Relaxed crystal structures

Ba3AlS4Cl (I4/mcm), relaxed in PBE:
{"group": "I4/mcm", "cell": {"a": 8.422, "c": 13.872}, "sites": [["Ba", "4a", 0, 0, 0.25], ["Ba", "8h", 0.6572, 0.1572, 0], ["Al", "4b", 0, 0.5, 0.25], ["Cl", "4c", 0, 0, 0], ["S", "16l", 0.1484, 0.6484, 0.1481]]}

PrSCl (P21/c), relaxed in PBE:
{"group": "P2_1/c", "cell": {"a": 7.029, "b": 6.969, "c": 7.106, "beta": 101.48}, "sites": [["Pr", "4e", 0.3092, 0.0409, 0.2075], ["Cl", "4e", 0.0574, 0.3239, 0.3466], ["S", "4e", 0.4455, 0.7545, 0.4882]]}

SmSCl (Pmmn), relaxed in PBE:
{"group": "Pmmn", "origin": 2, "cell": {"a": 4.144, "b": 5.456, "c": 8.49}, "sites": [["Sm", "2a", 0.25, 0.25, 0.1446], ["S", "2b", 0.25, 0.75, 0.0802], ["Cl", "2b", 0.25, 0.75, 0.6437]]}

LuSCl (Pmmn), relaxed in PBE:
{"group": "Pmmn", "origin": 2, "cell": {"a": 3.889, "b": 5.287, "c": 8.671}, "sites": [["Lu", "2a", 0.25, 0.25, 0.1295], ["S", "2b", 0.25, 0.75, 0.0859], ["Cl", "2b", 0.25, 0.75, 0.6679]]}

Ba2AlS3Cl (P21/m), relaxed in PBE:
{"group": "P2_1/m", "cell": {"a": 7.12, "b": 7.359, "c": 8.278, "beta": 93.2}, "sites": [["Ba", "2e", 0.1731, 0.25, 0.5902], ["Ba", "2e", 0.7871, 0.25, 0.0249], ["Al", "2e", 0.2719, 0.25, 0.1837], ["S", "4f", 0.102, 1.0123, 0.2589], ["S", "2e", 0.3569, 0.25, 0.9335], ["Cl", "2e", 0.5396, 0.25, 0.3531]]}

Ba2SiS4 (P21/m), relaxed in PBE:
{"group": "P2_1/m", "cell": {"a": 7.077, "b": 6.803, "c": 8.908, "beta": 108.44}, "sites": [["Ba", "2e", 0.3786, 0.25, 0.5933], ["Ba", "2e", 0.8183, 0.25, 0.0597], ["Si", "2e", 0.3671, 0.25, 0.1916], ["S", "4f", 0.2215, 1.0015, 0.2524], ["S", "2e", 0.332, 0.25, 0.9445], ["S", "2e", 0.6657, 0.25, 0.3512]]}

DySCl (P21/c), relaxed in PBE:
{"group": "P2_1/c", "cell": {"a": 6.703, "b": 6.668, "c": 6.838, "beta": 101.44}, "sites": [["Dy", "4e", 0.3113, 0.044, 0.2057], ["Cl", "4e", 0.0592, 0.3247, 0.3467], ["S", "4e", 0.4389, 0.7564, 0.4876]]}

Ba3BS4Cl (I4/mcm), relaxed in PBE:
{"group": "I4/mcm", "cell": {"a": 8.388, "c": 12.936}, "sites": [["Ba", "4a", 0, 0, 0.25], ["Ba", "8h", 0.662, 0.162, 0], ["B", "4b", 0, 0.5, 0.25], ["Cl", "4c", 0, 0, 0], ["S", "16l", 0.133, 0.633, 0.1585]]}

DySCl (R-3m), relaxed in PBE:
{"group": "R-3m", "cell": {"a": 4.388, "c": 31.333}, "sites": [["Dy", "6c", 0, 0, 0.1085], ["S", "6c", 0, 0, 0.1985], ["Cl", "6c", 0, 0, 0.393]]}

Pr3S3I2Cl (P-3), relaxed in PBE:
{"group": "P-3", "cell": {"a": 8.121, "c": 12.294}, "sites": [["Pr", "6g", 0.3315, 0.9904, 0.1477], ["S", "6g", 0.6735, 0.0101, 0.0854], ["Cl", "2d", "1/3", "2/3", 0.2669], ["I", "2d", "1/3", "2/3", 0.6872], ["I", "2c", 0, 0, 0.3122]]}
